Relaxed structures: P63/mmc Nb2GaC(0001) on Pnma NiSi(001)

10 cells of Nb2GaC(0001) on 5 of NiSi(001), with [14-50] along [120]; the film is strained by +1.5% and −1.0% in the plane and −0.2% along its normal. The learned potential PET-MAD placed the film on the substrate, for up to three pairs of terminations. DFT then relaxed up to 6 Å on each side of the interface, with the rest of the substrate held and the rest of the film rigid, and the same atoms of each slab alone.

The interface (20 C, 20 Ga, 40 Nb, 50 Ni and 50 Si atoms), relaxed in r2SCAN+rVV10:
180
Lattice="-6.657 5.109 0 -3.3285 -10.218 0 0 0 40.32" pbc="T T F"
Si -4.159 -9.282 7.335
Si -7.488 -4.173 7.335
Si -4.159 -4.173 7.335
Si -7.488 0.936 7.335
Si -4.159 0.936 7.335
Ni -5.825 -7.796 7.752
Ni -9.154 -2.687 7.752
Ni -5.825 -2.687 7.752
Ni -2.497 -2.687 7.752
Ni -5.825 2.421 7.752
Ni -9.153 -5.196 8.414
Ni -5.824 -5.196 8.414
Ni -2.496 -5.196 8.414
Ni -5.824 -0.087 8.414
Ni -2.496 -0.087 8.414
Si -7.489 -6.755 8.889
Si -4.161 -6.755 8.889
Si -7.489 -1.646 8.889
Si -4.161 -1.646 8.889
Si -0.832 -1.646 8.889
Si -9.153 -3.497 9.906
Si -5.825 -3.497 9.906
Si -2.496 -3.497 9.906
Si -5.825 1.612 9.906
Si -2.496 1.612 9.906
Ni -7.49 -5.085 10.461
Ni -4.161 -5.085 10.461
Ni -7.49 0.024 10.461
Ni -4.161 0.024 10.461
Ni -0.833 0.024 10.461
Ni -4.161 -7.619 11.122
Ni -7.489 -2.51 11.122
Ni -4.161 -2.51 11.122
Ni -0.832 -2.51 11.122
Ni -4.161 2.599 11.122
Si -5.824 -6.025 11.719
Si -2.496 -6.025 11.719
Si -5.824 -0.916 11.719
Si -2.496 -0.916 11.719
Si -5.824 4.193 11.719
Si -4.161 -9.304 12.633
Si -7.489 -4.195 12.633
Si -4.161 -4.195 12.633
Si -7.489 0.914 12.633
Si -4.161 0.914 12.633
Ni -5.825 -7.705 13.222
Ni -9.153 -2.595 13.222
Ni -5.825 -2.595 13.222
Ni -2.496 -2.595 13.222
Ni -5.825 2.513 13.222
Ni -9.153 -5.15 13.904
Ni -5.825 -5.15 13.904
Ni -2.496 -5.15 13.904
Ni -5.825 -0.041 13.904
Ni -2.496 -0.041 13.904
Si -7.489 -6.749 14.493
Si -4.161 -6.749 14.493
Si -7.489 -1.64 14.493
Si -4.161 -1.64 14.493
Si -0.832 -1.64 14.493
Si -9.161 -3.466 15.388
Si -5.889 -3.468 15.43
Si -2.533 -3.472 15.418
Si -5.776 1.628 15.429
Si -2.422 1.621 15.406
Ni -4.225 -5.062 16.012
Ni -4.086 0.046 15.984
Ni -0.72 -0.005 16.015
Ni -7.53 0.06 15.994
Ni -7.53 -5.079 16.073
Ni -4.209 -2.485 16.622
Ni -4.131 -7.643 16.698
Ni -7.6 -2.491 16.678
Ni -7.464 2.538 16.659
Ni -4.053 2.537 16.684
Si -2.422 -0.982 17.213
Si -5.815 -0.806 17.168
Si -2.559 -5.979 17.319
Si -5.847 -6.009 17.357
Si -5.751 4.029 17.36
Si -4.1 -9.386 18.2
Si -4.28 -4.084 18.17
Si -3.92 0.73 18.26
Si -7.42 0.876 18.252
Si -7.736 -4.053 18.37
Ni -2.506 -2.691 18.623
Ni -5.995 -2.417 18.601
Ni -5.741 -7.822 18.736
Ni -2.827 -7.625 19.003
Ni -5.258 2.416 18.976
Ni -2.601 -5.012 19.422
Ni -5.703 -0.065 19.428
Ni -2.206 -0.281 19.506
Ni -9.31 -5.399 19.556
Ni -5.905 -4.432 19.669
Si -4.188 -1.714 19.727
Si -7.615 -1.347 19.748
Si -7.304 2.932 19.679
Si -7.068 -6.264 19.801
Si -4.493 -6.25 19.852
Nb -4.959 -8.265 21.659
Nb -8.554 -4.178 21.739
Nb -3.304 -3.229 21.683
Nb -6.188 -2.177 21.669
Nb -7.025 0.896 21.653
Nb -2.625 -6.313 21.784
Nb -3.987 -0.081 21.752
Nb -4.733 2.94 21.832
Nb -0.991 -1.08 21.878
Nb -5.646 -5.298 21.975
C -2.79 -1.497 22.938
C -5.744 -0.459 22.93
C -3.405 1.617 22.932
C -3.705 -9.588 22.952
C -2.065 -4.575 22.964
C -5.022 -3.529 22.995
C -8.008 -2.511 22.981
C -6.481 2.591 23.011
C -4.391 -6.649 23.075
C -7.455 -5.578 23.051
Nb -3.169 -7.964 24.215
Nb -6.199 -6.974 24.241
Nb -3.807 -4.898 24.222
Nb -6.827 -3.841 24.225
Nb -1.558 -2.855 24.196
Nb -4.515 -1.814 24.196
Nb -7.485 -0.803 24.172
Nb -2.199 0.251 24.18
Nb -5.208 1.241 24.185
Nb -5.867 4.329 24.23
Ga -4.968 -8.277 26.372
Ga -2.638 -6.234 26.372
Ga -5.634 -5.212 26.372
Ga -8.63 -4.19 26.372
Ga -3.304 -3.168 26.372
Ga -6.3 -2.146 26.372
Ga -0.974 -1.125 26.372
Ga -3.97 -0.103 26.372
Ga -6.965 0.919 26.372
Ga -4.635 2.963 26.372
Nb -3.188 -7.95 28.531
Nb -6.184 -6.928 28.531
Nb -3.854 -4.885 28.531
Nb -6.849 -3.863 28.531
Nb -1.524 -2.841 28.531
Nb -4.519 -1.819 28.531
Nb -7.515 -0.798 28.531
Nb -2.189 0.224 28.531
Nb -5.185 1.246 28.531
Nb -5.851 4.311 28.531
C -3.74 -9.657 29.753
C -4.405 -6.592 29.753
C -7.401 -5.57 29.753
C -2.075 -4.548 29.753
C -5.071 -3.526 29.753
C -8.067 -2.504 29.753
C -2.741 -1.483 29.753
C -5.737 -0.461 29.753
C -3.407 1.583 29.753
C -6.402 2.604 29.753
Nb -4.961 -8.299 30.974
Nb -2.631 -6.256 30.974
Nb -5.627 -5.234 30.974
Nb -8.622 -4.212 30.974
Nb -3.297 -3.19 30.974
Nb -6.292 -2.168 30.974
Nb -0.967 -1.147 30.974
Nb -3.962 -0.125 30.974
Nb -6.958 0.897 30.974
Nb -4.628 2.941 30.974
Ga -3.19 -7.971 33.072
Ga -6.186 -6.949 33.072
Ga -3.856 -4.906 33.072
Ga -6.851 -3.884 33.072
Ga -1.526 -2.862 33.072
Ga -4.521 -1.84 33.072
Ga -7.517 -0.818 33.072
Ga -2.191 0.203 33.072
Ga -5.187 1.225 33.072
Ga -5.853 4.291 33.072

The strained slab of P63/mmc Nb2GaC(0001) alone (20 C, 20 Ga and 40 Nb atoms), relaxed in r2SCAN+rVV10:
80
Lattice="-6.657 5.109 0 -3.3285 -10.218 0 0 0 25.6" pbc="T T F"
Nb -4.946 -8.321 7.157
Nb -2.616 -6.278 7.157
Nb -5.612 -5.256 7.157
Nb -8.607 -4.234 7.157
Nb -3.282 -3.212 7.157
Nb -6.277 -2.19 7.157
Nb -0.952 -1.169 7.157
Nb -3.948 -0.147 7.157
Nb -6.943 0.875 7.157
Nb -4.613 2.919 7.157
C -3.722 -9.678 8.297
C -4.388 -6.613 8.297
C -7.384 -5.591 8.297
C -2.058 -4.569 8.297
C -5.054 -3.547 8.297
C -8.049 -2.525 8.297
C -2.724 -1.504 8.297
C -5.72 -0.482 8.297
C -3.39 1.562 8.297
C -6.385 2.584 8.297
Nb -3.163 -7.97 9.539
Nb -6.158 -6.948 9.539
Nb -3.828 -4.905 9.539
Nb -6.824 -3.883 9.539
Nb -1.498 -2.861 9.539
Nb -4.494 -1.839 9.539
Nb -7.49 -0.817 9.539
Nb -2.164 0.204 9.539
Nb -5.16 1.226 9.539
Nb -5.826 4.292 9.539
Ga -4.952 -8.295 11.714
Ga -2.622 -6.251 11.714
Ga -5.618 -5.23 11.714
Ga -8.614 -4.208 11.714
Ga -3.288 -3.186 11.714
Ga -6.284 -2.164 11.714
Ga -0.958 -1.142 11.714
Ga -3.954 -0.121 11.714
Ga -6.95 0.901 11.714
Ga -4.62 2.945 11.714
Nb -3.172 -7.968 13.873
Nb -6.168 -6.946 13.873
Nb -3.838 -4.903 13.873
Nb -6.833 -3.881 13.873
Nb -1.508 -2.859 13.873
Nb -4.503 -1.837 13.873
Nb -7.499 -0.815 13.873
Nb -2.173 0.206 13.873
Nb -5.169 1.228 13.873
Nb -5.835 4.294 13.873
C -3.724 -9.675 15.095
C -4.389 -6.61 15.095
C -7.385 -5.588 15.095
C -2.059 -4.566 15.095
C -5.055 -3.544 15.095
C -8.051 -2.522 15.095
C -2.725 -1.501 15.095
C -5.721 -0.479 15.095
C -3.391 1.565 15.095
C -6.386 2.587 15.095
Nb -4.945 -8.317 16.316
Nb -2.615 -6.274 16.316
Nb -5.611 -5.252 16.316
Nb -8.607 -4.23 16.316
Nb -3.281 -3.208 16.316
Nb -6.277 -2.186 16.316
Nb -0.951 -1.165 16.316
Nb -3.946 -0.143 16.316
Nb -6.942 0.879 16.316
Nb -4.612 2.923 16.316
Ga -3.174 -7.989 18.413
Ga -6.17 -6.967 18.413
Ga -3.84 -4.923 18.413
Ga -6.835 -3.902 18.413
Ga -1.51 -2.88 18.413
Ga -4.505 -1.858 18.413
Ga -7.501 -0.836 18.413
Ga -2.175 0.186 18.413
Ga -5.171 1.207 18.413
Ga -5.837 4.273 18.413
